Relaxed surfaces of ThNd7Ru8O24 (Pm)

Miller indices refer to the conventional cell with roughly a = 8.0 Å, b = 7.7 Å, c = 8.0 Å, beta = 97.7°. A slab's termination, or an adsorbate's site, needn't be the most stable one. Unless it was free, the lattice is the bulk crystal's, which may come from another functional.

A (11-1) slab (21 Nd, 72 O, 24 Ru and 3 Th atoms, net moment 23 μB), relaxed in r2SCAN with the first 44 atoms held:
120
Lattice="10.5405 0 0 -5.2647 9.7887 0 0 0 29.8573" pbc="T T F"
Ru 5.276 6.422 12.538
Ru 2.635 1.535 12.563
Ru 7.906 1.528 12.552
Ru -0.006 6.417 12.564
O 0.956 0.509 13.235
O 6.213 0.477 13.227
Nd -2.792 8.249 13.353
Nd 2.488 8.221 13.389
O 2.069 3.214 13.534
O 7.321 3.213 13.535
O 1.677 6.004 13.715
O 6.942 6.033 13.744
O -0.965 4.989 13.763
O 4.34 5.003 13.789
O -0.579 7.79 13.944
O 4.712 7.777 13.961
Nd -0.155 2.774 14.101
Nd 5.102 2.763 14.115
O 3.587 0.702 14.241
O 8.856 0.712 14.237
Ru 2.635 4.571 14.92
Ru 7.906 4.584 14.924
Ru -0.006 9.467 14.932
Ru 5.276 9.491 14.921
O -3.599 8.419 15.597
O 1.677 8.455 15.617
Nd 0.147 6.392 15.744
Th 5.45 6.395 15.741
O 0.579 1.38 15.896
O 5.835 1.371 15.909
O -1.685 3.153 16.132
O 3.587 3.151 16.143
O 0.956 4.175 16.081
O 6.213 4.19 16.109
O -2.071 5.941 16.326
O 3.244 5.967 16.293
Nd 2.795 0.928 16.479
Nd 8.059 0.933 16.473
O 4.34 8.631 16.606
O -0.965 8.66 16.613
Ru 0 2.74 17.28
Ru 5.259 2.736 17.306
Ru -2.635 7.635 17.293
Ru 2.635 7.642 17.304
Ru 7.648 5.057 8.217
O 6.495 3.658 8.456
O 0.99 4.087 8.538
Ru 2.516 5.133 8.552
O -2.769 6.87 8.601
Nd 2.256 1.761 8.677
O 2.091 6.959 8.706
Nd 8.045 1.792 8.891
O -0.272 1.708 9.042
O 4.157 4.599 9.094
O 4.46 1.749 9.222
O -3.609 9.491 9.153
O 1.68 9.698 9.233
O -0.886 8.665 9.314
O 4.234 8.717 9.278
Nd -0.157 6.525 9.454
Nd 5.408 6.775 9.46
O -1.604 4.493 9.563
Ru 5.331 3.355 10.106
Ru 0.043 3.375 10.152
Ru -2.563 8.209 10.165
Ru 2.643 8.236 10.179
O 1.748 2.361 10.827
Th 5.335 0.36 10.856
O 6.985 2.325 10.862
Nd 0.151 0.317 10.976
O 5.927 5.123 11.095
O 0.562 5.07 11.205
O 3.647 6.787 11.293
O 0.974 7.832 11.338
O -1.662 6.822 11.42
O 6.261 7.864 11.357
O -2.079 9.627 11.563
O 3.216 9.605 11.588
Nd 2.823 4.594 11.709
O -0.956 2.531 11.829
Nd -2.465 4.604 11.781
O 4.33 2.64 11.858
O 0.938 6.635 17.963
O 6.187 6.647 17.986
Nd 2.475 4.545 18.077
Nd 7.753 4.534 18.146
O -3.094 9.31 18.344
O 9.595 1.297 18.423
O 2.122 9.33 18.356
O 1.656 2.314 18.537
O 6.932 2.343 18.465
O 4.322 1.293 18.609
O 4.754 4.214 18.645
O -0.53 4.065 18.711
Nd -0.148 8.792 18.775
Nd 5.211 8.84 18.765
O -1.729 6.774 18.972
O 3.474 6.766 18.978
Ru 8.019 1.011 19.713
Ru 0.025 5.794 19.685
Ru 5.228 5.911 19.744
Ru 2.673 0.85 19.776
O 1.659 4.734 20.318
O 6.89 4.895 20.329
Nd 5.184 2.919 20.516
Th 0.305 2.866 20.596
O 0.752 0.521 20.689
O 6.354 0.841 20.823
O -1.46 9.169 20.766
O 2.944 2.258 20.974
O 5.157 7.677 20.951
Nd -2.329 6.608 21.117
O 0.377 7.216 21.055
Nd 2.851 6.563 21.197
O 8.95 1.685 21.318
O -0.886 4.812 21.267
O 4.452 4.98 21.342
Ru 4.23 9.532 21.342
Ru 0.622 9.001 21.57
O 2.58 8.748 22.055

A (012) slab (21 Nd, 72 O, 24 Ru and 3 Th atoms, net moment 24.6 μB), relaxed in r2SCAN with the first 52 atoms held:
120
Lattice="7.9845 0 0 -1.0344 17.3762 0 0 0 27.4509" pbc="T T F"
O 3.747 5.498 11.678
O -0.771 14.184 11.685
O 6.47 2.089 11.808
O 1.991 10.761 11.836
Ru 1.738 6.054 11.95
Ru 5.731 6.06 11.933
Ru 5.211 14.755 11.947
Ru 1.212 14.749 11.96
O 1.504 1.354 12.081
O 4.98 10.007 12.078
O -0.269 6.626 12.204
O 3.206 15.346 12.179
O 1.167 4.229 12.602
O 4.632 12.91 12.588
Nd 3.518 0.093 13.008
Nd 7.035 8.77 12.988
O 3.747 2.738 13.092
O 7.214 11.433 13.095
Nd 7.732 0.19 13.198
Th 3.241 8.891 13.222
O 5.911 4.616 13.357
O 1.399 13.314 13.376
O 4.98 7.31 13.46
O 0.469 15.98 13.49
Ru 1.738 2.633 13.703
Ru 5.731 2.616 13.698
Ru 1.212 11.326 13.714
Ru 5.211 11.312 13.712
O 1.991 6.673 13.931
O 5.435 15.329 13.927
O 5.54 0.627 14.05
O 1.06 9.315 14.051
Nd 3.72 5.047 14.199
Nd -0.793 13.745 14.219
O 7.715 2.506 14.315
O 3.206 11.154 14.327
Nd -0.07 5.164 14.426
Nd 3.414 13.851 14.426
O 5.789 9.704 14.809
O 2.311 1.043 14.862
O 7.214 7.302 15.212
O 2.712 15.993 15.204
O 5.435 12.584 15.334
O 1.991 3.88 15.362
Ru 1.212 7.867 15.486
Ru 5.211 7.874 15.473
Ru 0.704 16.549 15.476
Ru 4.697 16.555 15.459
O 4.98 3.126 15.604
O 0.469 11.849 15.607
O 3.206 8.465 15.705
O 6.681 17.121 15.73
O 3.498 13.17 8.109
O 1.449 15.067 8.204
Ru 1.482 13.144 8.39
Ru 5.331 12.949 8.533
O 1.473 8.102 8.747
O 5.028 16.771 8.735
O -0.549 13.307 8.789
O 1.493 11.304 9.151
Nd -0.854 15.556 9.418
O 0.268 1.037 9.626
Nd 3.301 6.946 9.601
O 3.724 9.527 9.605
Th 3.156 15.687 9.646
O 2.591 2.739 9.807
Nd -0.252 6.911 9.82
O 5.835 11.469 9.796
O 1.494 5.403 9.93
Ru 5.624 9.467 9.996
O 4.984 14.253 9.986
Ru 1.692 9.521 10.089
Ru 6.342 0.713 10.152
Ru 2.2 0.924 10.183
O 6.41 4.789 10.314
O 5.473 7.448 10.347
Nd 0.364 3.352 10.642
O -0.393 9.325 10.599
O 1.966 13.584 10.563
O 4.271 0.563 10.669
Nd 3.654 11.869 10.68
O 1.007 16.283 10.658
Nd -0.118 12.007 10.845
Nd 4.567 3.306 10.964
O 2.241 7.986 11.342
O 5.899 16.535 11.315
O 4.707 5.955 16.095
O 0.011 14.806 16.091
Nd 2.41 10.622 16.485
Nd 7.086 1.906 16.577
O 2.682 13.255 16.698
O 4.899 15.007 16.724
O 4.981 0.371 16.83
Th 3.339 2.086 16.767
O 7.348 4.608 16.821
Nd 6.561 10.557 16.792
O 1.482 6.486 17.071
O 0.537 9.13 17.099
Ru 4.725 12.977 17.2
Ru 0.633 13.108 17.242
Ru 5.27 4.425 17.32
Ru 1.318 4.485 17.402
O 5.447 8.511 17.5
O 0.845 16.913 17.505
O 1.144 2.456 17.604
Nd 7.201 7.018 17.593
O 4.367 11.151 17.619
O 3.232 4.36 17.824
Nd 3.658 6.977 17.817
O 6.647 12.861 17.769
Nd 2.765 15.552 17.803
Nd 6.759 15.654 18.002
O 5.461 2.607 18.234
O 7.527 0.59 18.617
O 5.478 5.817 18.681
O 0.863 14.327 18.658
Ru 1.64 0.951 18.844
Ru 5.496 0.726 19.02
O 4.52 16.227 19.236
O 3.482 0.775 19.268
